Relaxed structures from a DFT study of the Σ57 (558)[1-10] symmetric tilt grain boundary in bcc Nb

They can include metastable forms and reference structures, such as a clean host or a free molecule. Learned potentials proposed many of the starting structures, and made any amorphous part.

One form of the boundary (Nb86), relaxed in r2SCAN:
86
Lattice="4.6718 0 0 2.3359 12.4702 0 0 0 26.7261" pbc="T T T"
Nb 4.672 7.85 0.057
Nb 4.672 10.7 0.324
Nb 2.336 1.179 0.553
Nb 2.336 4.094 0.883
Nb 2.336 6.816 1.34
Nb 2.336 9.59 1.588
Nb 2.336 12.464 1.784
Nb 4.672 2.944 1.996
Nb 4.672 5.817 2.606
Nb 4.672 8.517 2.932
Nb 4.672 11.319 3.026
Nb 2.336 1.773 3.22
Nb 2.336 4.797 3.816
Nb 2.336 7.521 4.26
Nb 2.336 10.256 4.355
Nb 4.672 0.59 4.465
Nb 4.672 3.431 4.53
Nb 4.672 6.575 5.538
Nb 4.672 9.29 5.725
Nb 4.672 12.027 5.743
Nb 2.336 2.464 5.862
Nb 4.672 4.244 6.907
Nb 4.672 1.406 7.134
Nb 2.336 11.128 7.141
Nb 2.336 8.443 7.159
Nb 2.336 5.759 7.47
Nb 2.336 0.083 8.523
Nb 2.336 2.933 8.46
Nb 4.672 9.792 8.591
Nb 4.672 6.984 8.665
Nb 4.672 4.139 9.495
Nb 4.672 1.181 9.846
Nb 2.336 10.776 9.961
Nb 2.336 8.011 10.072
Nb 2.336 5.299 10.528
Nb 2.336 2.348 11.046
Nb 4.672 11.863 11.236
Nb 4.672 9.037 11.396
Nb 4.672 6.338 11.745
Nb 4.672 3.53 12.216
Nb 4.672 0.578 12.473
Nb 2.336 10.123 12.668
Nb 2.336 7.33 12.995
Nb 2.336 4.62 13.42
Nb 2.336 1.77 13.687
Nb 4.672 11.292 13.916
Nb 4.672 8.376 14.247
Nb 4.672 5.654 14.703
Nb 4.672 2.88 14.951
Nb 4.672 0.006 15.147
Nb 2.336 9.526 15.359
Nb 2.336 6.653 15.969
Nb 2.336 3.953 16.295
Nb 2.336 1.151 16.389
Nb 4.672 10.698 16.583
Nb 4.672 7.673 17.179
Nb 4.672 4.949 17.623
Nb 4.672 2.214 17.718
Nb 2.336 11.88 17.828
Nb 2.336 9.04 17.893
Nb 2.336 5.895 18.901
Nb 2.336 0.443 19.106
Nb 2.336 3.18 19.088
Nb 4.672 10.006 19.225
Nb 2.336 8.226 20.27
Nb 4.672 1.343 20.504
Nb 4.672 4.028 20.522
Nb 2.336 11.064 20.497
Nb 4.672 6.711 20.833
Nb 4.672 9.537 21.823
Nb 4.672 12.387 21.886
Nb 2.336 2.678 21.954
Nb 2.336 5.486 22.028
Nb 2.336 8.331 22.858
Nb 2.336 11.289 23.209
Nb 4.672 1.694 23.324
Nb 4.672 4.459 23.435
Nb 4.672 7.171 23.891
Nb 4.672 10.122 24.409
Nb 2.336 0.607 24.599
Nb 2.336 3.433 24.759
Nb 2.336 6.132 25.108
Nb 2.336 8.94 25.579
Nb 2.336 11.892 25.836
Nb 4.672 2.347 26.031
Nb 4.672 5.14 26.358

One form of the boundary (Nb174), relaxed in r2SCAN:
174
Lattice="9.3435 0 0 -2.3359 12.4702 0 0 0 27.0324" pbc="T T T"
Nb -0.002 9.324 0.166
Nb 4.669 9.32 0.152
Nb -0.002 12.127 0.267
Nb 4.672 12.119 0.271
Nb 2.335 2.557 0.406
Nb 7.011 2.559 0.43
Nb 2.331 5.479 0.786
Nb 7.017 5.491 0.936
Nb 7.011 8.282 1.526
Nb 2.331 8.349 1.577
Nb 7.007 11.096 1.598
Nb 2.337 11.158 1.618
Nb 0 1.428 1.678
Nb 4.673 1.468 1.686
Nb -0.045 4.311 1.869
Nb 4.722 4.333 1.862
Nb -0.074 7.115 2.859
Nb 4.747 7.109 2.857
Nb 2.337 0.124 3.047
Nb 4.653 9.85 3.02
Nb 0.022 9.868 3.018
Nb 7.008 0.093 3.074
Nb 2.339 2.89 3.059
Nb 7.007 2.914 3.084
Nb 2.331 5.709 3.338
Nb 7.006 5.666 4.04
Nb -0.009 1.104 4.448
Nb 4.687 1.066 4.442
Nb 4.683 3.99 4.436
Nb -0.006 4.006 4.454
Nb 7.013 8.224 4.544
Nb 2.342 10.769 4.477
Nb 7.009 10.847 4.466
Nb 2.338 8.02 4.663
Nb 2.352 2.099 5.696
Nb 7.01 2.229 5.685
Nb 2.349 4.955 5.733
Nb 0.014 11.775 5.833
Nb 4.668 11.76 5.833
Nb 4.672 9.029 5.92
Nb 0.012 9.05 5.915
Nb -0.088 6.335 6.131
Nb 4.778 6.333 6.135
Nb 0.047 3.242 6.972
Nb 4.65 3.246 6.958
Nb -0.015 0.368 7.13
Nb 4.704 0.357 7.123
Nb 2.345 10.029 7.259
Nb 7.011 10.039 7.261
Nb 7.018 7.296 7.432
Nb 2.34 7.288 7.524
Nb 7.022 4.504 7.79
Nb 2.347 4.38 8.203
Nb 7.015 1.562 8.329
Nb 2.348 1.48 8.416
Nb 0.006 11.107 8.597
Nb 4.681 11.103 8.585
Nb -0.011 8.3 8.748
Nb 4.693 8.277 8.746
Nb -0.051 5.547 9.112
Nb 4.741 5.538 9.109
Nb -0.024 2.686 9.626
Nb 4.714 2.681 9.611
Nb 2.353 12.244 9.841
Nb 7.003 12.256 9.849
Nb 2.342 9.371 10.048
Nb 7.008 9.373 10.053
Nb 7.02 6.539 10.354
Nb 2.33 6.585 10.378
Nb 7.013 3.808 10.797
Nb 2.342 3.789 10.86
Nb 2.345 0.943 11.101
Nb 7.009 0.959 11.073
Nb 0.001 10.508 11.297
Nb 4.675 10.509 11.292
Nb -0.011 7.618 11.574
Nb 4.683 7.607 11.575
Nb 4.695 4.82 12.044
Nb -0.016 4.86 12.054
Nb -0.008 2.082 12.37
Nb 4.687 2.081 12.366
Nb 2.338 11.685 12.526
Nb 7.008 11.694 12.532
Nb 2.32 8.746 12.756
Nb 7.02 8.758 12.762
Nb 2.304 5.873 13.269
Nb 7.038 5.862 13.279
Nb 7.009 3.146 13.682
Nb 2.339 3.15 13.668
Nb 7.009 0.343 13.783
Nb 2.335 0.351 13.787
Nb -0.003 9.911 13.946
Nb 4.673 9.913 13.922
Nb 4.677 6.992 14.302
Nb -0.01 6.979 14.452
Nb -0.003 4.188 15.042
Nb 4.671 1.312 15.134
Nb 0.001 1.374 15.114
Nb 4.676 4.122 15.093
Nb 2.335 11.002 15.202
Nb 7.008 11.042 15.194
Nb 2.286 8.137 15.378
Nb 7.053 8.159 15.385
Nb 2.26 5.361 16.374
Nb 7.082 5.355 16.375
Nb 2.355 2.621 16.536
Nb 6.986 2.602 16.534
Nb 0 9.556 16.601
Nb 4.669 9.581 16.575
Nb 4.671 12.346 16.563
Nb 0 12.377 16.591
Nb 4.676 6.761 16.855
Nb 0.001 6.804 17.556
Nb -0.002 1.623 17.982
Nb 4.665 1.701 17.993
Nb 2.324 8.48 17.952
Nb 7.014 8.464 17.97
Nb 2.321 11.404 17.959
Nb 7.017 11.366 17.965
Nb -0.006 4.246 18.06
Nb 4.67 4.45 18.179
Nb 4.658 7.515 19.25
Nb -0.002 10.242 19.201
Nb 4.656 10.371 19.212
Nb 2.34 0.711 19.349
Nb 6.993 0.695 19.35
Nb 2.336 3.441 19.436
Nb 6.996 3.42 19.432
Nb 7.096 6.135 19.647
Nb 2.23 6.137 19.651
Nb 2.357 9.224 20.474
Nb 6.96 9.228 20.488
Nb 2.304 12.113 20.64
Nb 7.023 12.102 20.647
Nb -0.003 2.431 20.777
Nb 4.663 2.442 20.776
Nb -0.01 5.174 20.948
Nb 4.667 5.182 21.04
Nb -0.015 7.966 21.306
Nb 4.66 8.091 21.72
Nb -0.008 10.908 21.845
Nb 4.659 10.991 21.932
Nb 2.327 1.367 22.102
Nb 7.002 1.363 22.113
Nb 2.315 4.193 22.262
Nb 7.019 4.17 22.264
Nb 2.267 6.932 22.625
Nb 7.059 6.923 22.628
Nb 2.294 9.789 23.127
Nb 7.032 9.784 23.142
Nb 0.004 0.214 23.365
Nb 4.655 0.227 23.357
Nb 0 3.097 23.569
Nb 4.666 3.099 23.564
Nb -0.012 5.931 23.87
Nb 4.678 5.885 23.895
Nb -0.006 8.662 24.313
Nb 4.666 8.681 24.376
Nb -0.001 11.511 24.589
Nb 4.662 11.527 24.617
Nb 2.333 1.962 24.809
Nb 7.006 1.962 24.813
Nb 2.324 4.863 25.091
Nb 7.018 4.852 25.09
Nb 7.023 7.61 25.571
Nb 2.313 7.65 25.56
Nb 2.321 10.389 25.882
Nb 7.016 10.388 25.886
Nb -0.001 0.776 26.048
Nb 4.67 0.785 26.042
Nb -0.012 3.713 26.278
Nb 4.687 3.724 26.273
Nb -0.03 6.609 26.795
Nb 4.703 6.597 26.785

One form of the boundary (Nb174), relaxed in r2SCAN:
174
Lattice="9.3435 0 0 2.3359 12.4702 0 0 0 27.0722" pbc="T T T"
Nb 5.835 10.452 0.17
Nb 10.522 10.451 0.152
Nb 8.216 0.733 0.548
Nb 3.462 0.741 0.554
Nb 3.481 3.562 0.953
Nb 8.195 3.573 0.955
Nb 3.489 6.459 1.182
Nb 8.191 6.471 1.191
Nb 3.491 9.357 1.423
Nb 8.188 9.36 1.42
Nb 3.486 12.195 1.796
Nb 8.19 12.17 1.783
Nb 1.159 2.466 2.2
Nb 5.839 2.477 2.216
Nb 1.166 5.286 2.429
Nb 5.834 5.295 2.427
Nb 5.833 8.203 2.643
Nb 10.511 8.203 2.64
Nb 5.832 11.127 2.964
Nb 10.511 11.129 2.987
Nb 8.177 1.426 3.455
Nb 3.491 1.463 3.458
Nb 3.493 4.172 3.737
Nb 8.174 4.191 3.721
Nb 3.487 7.015 3.879
Nb 8.182 7.03 3.877
Nb 3.471 9.964 4.108
Nb 8.2 9.969 4.114
Nb 1.102 0.414 4.715
Nb 5.892 0.403 4.69
Nb 5.834 3.132 5.048
Nb 1.157 3.137 5.068
Nb 1.163 5.905 5.147
Nb 5.831 5.913 5.127
Nb 5.831 8.796 5.251
Nb 10.508 8.822 5.314
Nb 5.835 11.715 5.634
Nb 10.505 11.799 5.926
Nb 3.497 2.119 6.502
Nb 8.162 2.176 6.461
Nb 3.496 4.903 6.526
Nb 8.164 4.923 6.514
Nb 3.498 7.66 6.572
Nb 8.167 7.671 6.57
Nb 3.486 10.53 6.682
Nb 8.181 10.539 6.68
Nb 1.007 0.81 7.875
Nb 5.974 0.811 7.862
Nb 5.833 6.254 7.949
Nb 5.832 9.05 7.924
Nb 10.504 9.063 7.926
Nb 1.174 3.509 7.968
Nb 5.811 3.527 7.953
Nb 10.5 6.216 7.966
Nb 5.824 11.944 8.168
Nb 3.527 10.109 9.188
Nb 8.137 10.116 9.183
Nb 3.483 7.208 9.314
Nb 8.18 7.212 9.312
Nb 8.163 4.439 9.367
Nb 3.497 4.453 9.387
Nb 8.16 1.749 9.515
Nb 3.502 1.729 9.588
Nb 10.501 11.411 9.885
Nb 10.504 8.369 10.523
Nb 5.836 11.11 10.534
Nb 5.832 8.27 10.594
Nb 1.156 5.456 10.72
Nb 5.833 5.469 10.731
Nb 1.135 2.705 10.837
Nb 5.857 2.72 10.844
Nb 3.448 12.467 11.14
Nb 8.22 12.465 11.157
Nb 3.465 9.498 11.778
Nb 8.206 9.499 11.77
Nb 3.481 6.57 12.018
Nb 8.184 6.577 12.011
Nb 3.497 3.738 12.156
Nb 8.169 3.746 12.173
Nb 3.501 1.011 12.445
Nb 8.167 0.964 12.422
Nb 10.509 10.681 12.85
Nb 5.836 10.603 13.017
Nb 10.509 7.769 13.218
Nb 5.836 7.712 13.274
Nb 1.163 4.845 13.458
Nb 5.837 4.847 13.489
Nb 1.158 2.019 13.688
Nb 5.844 2.018 13.707
Nb 3.463 11.737 14.084
Nb 8.217 11.729 14.09
Nb 3.485 8.897 14.491
Nb 8.198 8.908 14.489
Nb 3.489 5.999 14.727
Nb 8.191 6.011 14.718
Nb 3.492 3.11 14.956
Nb 8.189 3.113 14.959
Nb 3.49 0.3 15.32
Nb 8.193 0.275 15.332
Nb 10.52 10.004 15.736
Nb 5.84 9.993 15.752
Nb 5.845 7.176 15.963
Nb 10.513 7.184 15.966
Nb 1.169 4.267 16.176
Nb 5.846 4.267 16.179
Nb 1.169 1.342 16.523
Nb 5.848 1.344 16.5
Nb 3.503 11.044 16.991
Nb 8.188 11.007 16.994
Nb 3.505 8.279 17.257
Nb 8.187 8.298 17.273
Nb 3.497 5.441 17.413
Nb 8.192 5.455 17.415
Nb 8.208 2.507 17.644
Nb 3.48 2.501 17.65
Nb 5.787 12.067 18.226
Nb 10.577 12.057 18.251
Nb 5.846 9.338 18.584
Nb 10.522 9.333 18.604
Nb 5.849 6.557 18.663
Nb 10.517 6.566 18.683
Nb 5.849 3.674 18.788
Nb 1.171 3.648 18.85
Nb 5.845 0.755 19.171
Nb 1.175 0.671 19.463
Nb 3.515 7.548 20.05
Nb 3.518 10.294 19.997
Nb 8.182 10.351 20.038
Nb 3.512 4.799 20.106
Nb 8.181 4.81 20.108
Nb 8.183 7.567 20.062
Nb 3.499 1.931 20.216
Nb 8.194 1.94 20.218
Nb 5.705 11.66 21.398
Nb 10.673 11.661 21.411
Nb 1.176 3.407 21.462
Nb 5.848 3.42 21.46
Nb 5.847 6.216 21.485
Nb 1.179 6.254 21.502
Nb 5.868 8.943 21.489
Nb 10.505 8.961 21.504
Nb 5.856 0.526 21.704
Nb 3.542 2.354 22.719
Nb 8.153 2.361 22.724
Nb 3.5 5.258 22.848
Nb 8.197 5.262 22.85
Nb 3.517 8.031 22.903
Nb 8.183 8.017 22.923
Nb 3.52 10.721 23.051
Nb 8.178 10.742 23.124
Nb 1.178 1.059 23.421
Nb 5.843 1.36 24.07
Nb 1.176 4.102 24.059
Nb 5.847 4.2 24.13
Nb 5.846 7.001 24.267
Nb 10.523 7.014 24.256
Nb 5.823 9.75 24.38
Nb 10.544 9.765 24.373
Nb 3.46 0.006 24.694
Nb 8.231 0.004 24.676
Nb 3.474 2.972 25.306
Nb 8.214 2.972 25.314
Nb 3.495 5.893 25.547
Nb 8.198 5.901 25.554
Nb 3.51 8.724 25.709
Nb 8.183 8.732 25.692
Nb 3.512 11.506 25.958
Nb 8.178 11.459 25.981
Nb 1.17 1.789 26.387
Nb 5.844 1.868 26.553
Nb 1.171 4.701 26.754
Nb 5.844 4.758 26.81
Nb 5.843 7.623 27.025
Nb 10.516 7.625 26.994

One form of the boundary (Nb162), relaxed in r2SCAN:
162
Lattice="9.3435 0 0 2.3359 12.4702 0 0 0 25.1895" pbc="T T T"
Nb 10.514 11.452 0.046
Nb 5.832 11.44 0.055
Nb 3.488 1.734 0.271
Nb 8.182 1.751 0.266
Nb 3.46 4.574 0.601
Nb 8.208 4.579 0.596
Nb 3.44 7.519 1.043
Nb 8.229 7.52 1.037
Nb 3.482 10.309 1.377
Nb 8.189 10.327 1.38
Nb 1.159 0.635 1.541
Nb 5.834 0.64 1.535
Nb 5.827 3.418 1.8
Nb 1.163 3.504 1.884
Nb 5.832 6.335 1.975
Nb 10.503 6.485 2.371
Nb 5.836 9.285 2.601
Nb 10.502 9.304 2.697
Nb 5.832 12.025 2.879
Nb 10.505 12.039 2.887
Nb 3.478 2.324 3.077
Nb 8.185 2.337 3.073
Nb 3.529 5.214 3.223
Nb 8.132 5.21 3.216
Nb 3.386 8.322 3.981
Nb 8.28 8.318 3.975
Nb 3.506 11.024 4.215
Nb 8.161 11.043 4.222
Nb 1.171 1.267 4.342
Nb 5.823 1.285 4.352
Nb 5.83 6.973 4.434
Nb 5.825 4.094 4.497
Nb 1.165 4.215 4.501
Nb 5.838 10.016 5.47
Nb 10.504 10.203 5.591
Nb 3.497 0.279 5.688
Nb 8.17 0.344 5.697
Nb 3.489 3.057 5.745
Nb 8.179 3.088 5.74
Nb 3.498 6.01 5.721
Nb 8.171 6.023 5.71
Nb 10.51 7.661 6.125
Nb 5.838 7.717 6.842
Nb 1.162 2.081 7.094
Nb 5.838 2.111 7.135
Nb 1.165 4.917 7.059
Nb 5.833 4.888 7.109
Nb 3.517 11.835 7.137
Nb 8.154 11.851 7.149
Nb 3.423 9.107 7.31
Nb 8.251 9.112 7.311
Nb 3.45 6.308 8.292
Nb 8.223 6.304 8.286
Nb 3.498 3.44 8.476
Nb 8.176 3.425 8.478
Nb 8.174 0.633 8.568
Nb 3.498 0.674 8.55
Nb 5.839 10.35 8.601
Nb 10.509 10.282 8.631
Nb 10.506 7.461 9.227
Nb 5.84 7.448 9.384
Nb 1.164 4.517 9.706
Nb 5.839 4.502 9.75
Nb 1.161 1.636 9.892
Nb 5.842 1.648 9.915
Nb 3.492 11.328 10.015
Nb 8.187 11.338 10.019
Nb 3.456 8.59 10.41
Nb 8.223 8.593 10.411
Nb 3.464 5.636 10.907
Nb 8.213 5.639 10.901
Nb 3.48 2.724 11.181
Nb 8.197 2.735 11.176
Nb 5.838 12.403 11.328
Nb 10.515 12.405 11.333
Nb 10.512 9.637 11.64
Nb 5.844 9.697 11.607
Nb 5.843 6.801 12.009
Nb 10.51 6.772 12.075
Nb 5.838 3.838 12.398
Nb 1.172 3.883 12.418
Nb 1.166 1.019 12.641
Nb 5.847 1.03 12.65
Nb 3.497 10.719 12.86
Nb 8.192 10.736 12.866
Nb 3.471 7.892 13.191
Nb 8.219 7.896 13.196
Nb 3.45 4.95 13.632
Nb 8.239 4.951 13.638
Nb 3.491 2.143 13.975
Nb 8.197 2.161 13.972
Nb 5.846 11.83 14.13
Nb 10.52 11.835 14.136
Nb 5.852 9.052 14.395
Nb 10.516 8.966 14.479
Nb 5.848 6.135 14.57
Nb 1.176 5.985 14.966
Nb 5.843 3.185 15.196
Nb 1.177 3.166 15.292
Nb 1.175 0.431 15.481
Nb 5.847 0.446 15.474
Nb 3.495 10.133 15.668
Nb 8.202 10.146 15.671
Nb 3.547 7.26 15.811
Nb 8.15 7.256 15.818
Nb 8.293 4.148 16.576
Nb 3.4 4.152 16.569
Nb 3.519 1.428 16.817
Nb 8.173 1.446 16.81
Nb 5.857 11.185 16.946
Nb 10.508 11.203 16.936
Nb 5.85 5.497 17.028
Nb 10.514 8.255 17.096
Nb 5.855 8.376 17.091
Nb 5.841 2.455 18.065
Nb 1.175 2.267 18.185
Nb 3.509 6.447 18.305
Nb 8.182 6.461 18.316
Nb 3.5 9.382 18.335
Nb 8.19 9.413 18.34
Nb 3.509 12.126 18.292
Nb 8.183 12.191 18.283
Nb 1.17 4.809 18.719
Nb 5.842 4.753 19.437
Nb 3.525 0.619 19.743
Nb 8.162 0.635 19.732
Nb 5.846 7.583 19.704
Nb 10.515 7.553 19.654
Nb 5.841 10.359 19.73
Nb 10.517 10.389 19.689
Nb 3.429 3.358 19.906
Nb 8.257 3.363 19.904
Nb 3.457 6.166 20.881
Nb 8.229 6.163 20.887
Nb 3.503 9.045 21.073
Nb 8.182 9.03 21.071
Nb 8.181 11.796 21.145
Nb 5.84 2.12 21.196
Nb 1.171 2.188 21.226
Nb 3.505 11.837 21.162
Nb 1.173 5.009 21.822
Nb 5.839 5.022 21.979
Nb 5.841 7.969 22.345
Nb 10.515 7.953 22.3
Nb 5.838 10.822 22.51
Nb 10.518 10.834 22.486
Nb 3.492 1.133 22.614
Nb 8.188 1.142 22.61
Nb 3.456 3.877 23.006
Nb 8.223 3.88 23.004
Nb 3.466 6.831 23.496
Nb 8.215 6.834 23.501
Nb 3.482 9.735 23.771
Nb 8.199 9.746 23.776
Nb 1.165 0.065 23.928
Nb 5.842 0.067 23.923
Nb 1.167 2.834 24.235
Nb 5.835 2.774 24.202
Nb 5.836 5.669 24.604
Nb 1.169 5.698 24.67
Nb 5.841 8.632 24.993
Nb 10.507 8.587 25.012

The cleaved cell (Nb86, net moment 1.7 μB), relaxed in r2SCAN:
86
Lattice="4.6718 0 0 2.3359 12.4702 0 0 0 39.7261" pbc="T T F"
Nb 4.672 4.488 7.008
Nb 4.672 1.862 7.229
Nb 2.336 11.523 7.591
Nb 2.336 8.603 7.852
Nb 2.336 5.718 7.991
Nb 2.336 3.015 8.329
Nb 2.336 0.189 8.65
Nb 4.672 9.808 8.867
Nb 4.672 6.875 9.043
Nb 4.672 4.047 9.595
Nb 4.672 1.242 9.859
Nb 2.336 10.863 10.111
Nb 2.336 8.035 10.372
Nb 2.336 5.231 10.741
Nb 2.336 2.38 11.147
Nb 4.672 11.964 11.414
Nb 4.672 9.095 11.628
Nb 4.672 6.305 11.945
Nb 4.672 3.513 12.335
Nb 4.672 0.654 12.619
Nb 2.336 10.222 12.855
Nb 2.336 7.375 13.164
Nb 2.336 4.618 13.563
Nb 2.336 1.8 13.85
Nb 4.672 11.37 14.099
Nb 4.672 8.44 14.405
Nb 4.672 5.678 14.835
Nb 4.672 2.895 15.116
Nb 4.672 0.027 15.331
Nb 2.336 9.551 15.535
Nb 2.336 6.669 16.109
Nb 2.336 3.976 16.455
Nb 2.336 1.171 16.563
Nb 4.672 10.716 16.764
Nb 4.672 7.695 17.327
Nb 4.672 4.962 17.767
Nb 4.672 2.228 17.883
Nb 2.336 11.889 18.002
Nb 2.336 9.043 18.065
Nb 2.336 5.903 19.037
Nb 2.336 3.189 19.243
Nb 2.336 0.447 19.275
Nb 4.672 10.005 19.396
Nb 2.336 8.203 20.447
Nb 4.672 1.346 20.661
Nb 4.672 4.009 20.691
Nb 2.336 11.06 20.657
Nb 4.672 6.682 21.005
Nb 4.672 9.505 21.994
Nb 4.672 12.352 22.038
Nb 2.336 2.647 22.114
Nb 2.336 5.463 22.198
Nb 2.336 8.302 23.031
Nb 2.336 11.252 23.37
Nb 4.672 1.663 23.479
Nb 4.672 4.431 23.609
Nb 4.672 7.139 24.063
Nb 4.672 10.105 24.568
Nb 2.336 0.592 24.737
Nb 2.336 3.405 24.932
Nb 2.336 6.103 25.291
Nb 2.336 8.947 25.73
Nb 2.336 11.907 25.976
Nb 4.672 2.326 26.217
Nb 4.672 5.082 26.54
Nb 4.672 7.828 26.938
Nb 4.672 10.723 27.208
Nb 2.336 1.175 27.461
Nb 2.336 3.994 27.785
Nb 2.336 6.743 28.182
Nb 2.336 9.578 28.411
Nb 0 0.002 28.644
Nb 4.672 2.893 29.005
Nb 4.672 5.692 29.413
Nb 4.672 8.496 29.706
Nb 4.672 11.347 29.942
Nb 2.336 1.7 30.16
Nb 2.336 4.548 30.706
Nb 2.336 7.449 30.962
Nb 2.336 10.293 31.159
Nb 4.672 0.665 31.424
Nb 4.672 3.398 31.755
Nb 4.672 6.27 31.975
Nb 4.672 9.164 32.238
Nb 4.672 11.985 32.544
Nb 2.336 2.171 32.718

The cleaved cell (Nb86, net moment 1 μB), relaxed in r2SCAN:
86
Lattice="4.6718 0 0 2.3359 12.4702 0 0 0 39.7261" pbc="T T F"
Nb 4.672 10.193 6.744
Nb 4.672 7.553 6.883
Nb 4.672 4.681 7.25
Nb 4.672 1.817 7.568
Nb 2.336 11.42 7.749
Nb 2.336 8.674 8.012
Nb 2.336 5.834 8.286
Nb 2.336 3.012 8.577
Nb 2.336 0.09 8.825
Nb 4.672 9.7 9.289
Nb 4.672 6.892 9.492
Nb 4.672 4.071 9.809
Nb 4.672 1.253 10.118
Nb 2.336 10.885 10.464
Nb 2.336 7.998 10.789
Nb 2.336 5.165 11.08
Nb 2.336 2.349 11.37
Nb 4.672 11.982 11.679
Nb 4.672 9.1 11.984
Nb 4.672 6.271 12.285
Nb 4.672 3.485 12.611
Nb 4.672 0.653 12.899
Nb 2.336 10.211 13.188
Nb 2.336 7.337 13.538
Nb 2.336 4.58 13.89
Nb 2.336 1.78 14.127
Nb 4.672 11.35 14.394
Nb 4.672 8.4 14.773
Nb 4.672 5.617 15.168
Nb 4.672 2.834 15.409
Nb 4.672 0.005 15.639
Nb 2.336 9.54 15.871
Nb 2.336 6.633 16.429
Nb 2.336 3.925 16.763
Nb 2.336 1.135 16.879
Nb 4.672 10.697 17.082
Nb 4.672 7.651 17.662
Nb 4.672 4.915 18.086
Nb 4.672 2.189 18.199
Nb 2.336 11.86 18.322
Nb 2.336 9.01 18.386
Nb 2.336 5.87 19.364
Nb 2.336 0.414 19.597
Nb 2.336 3.155 19.562
Nb 4.672 9.97 19.713
Nb 2.336 8.17 20.769
Nb 4.672 1.305 20.979
Nb 4.672 3.977 21.01
Nb 2.336 11.014 20.978
Nb 4.672 6.646 21.326
Nb 4.672 9.465 22.315
Nb 2.336 2.611 22.423
Nb 4.672 12.312 22.365
Nb 2.336 5.424 22.518
Nb 2.336 8.254 23.355
Nb 2.336 11.207 23.697
Nb 4.672 1.643 23.79
Nb 4.672 4.413 23.938
Nb 4.672 7.12 24.408
Nb 4.672 10.069 24.883
Nb 2.336 0.538 25.055
Nb 2.336 3.367 25.258
Nb 2.336 6.08 25.632
Nb 2.336 8.914 26.08
Nb 2.336 11.869 26.303
Nb 4.672 2.29 26.51
Nb 4.672 5.05 26.854
Nb 4.672 7.788 27.267
Nb 4.672 10.68 27.51
Nb 2.336 1.154 27.74
Nb 2.336 3.997 28.111
Nb 2.336 6.752 28.536
Nb 2.336 9.52 28.804
Nb 2.336 12.396 28.966
Nb 4.672 2.841 29.279
Nb 4.672 5.721 29.815
Nb 4.672 8.494 30.066
Nb 4.672 11.331 30.213
Nb 2.336 1.671 30.455
Nb 2.336 4.49 30.895
Nb 2.336 7.321 31.174
Nb 2.336 10.184 31.387
Nb 4.672 0.6 31.714
Nb 4.672 3.387 31.953
Nb 4.672 11.988 32.705
Nb 2.336 2.174 32.982
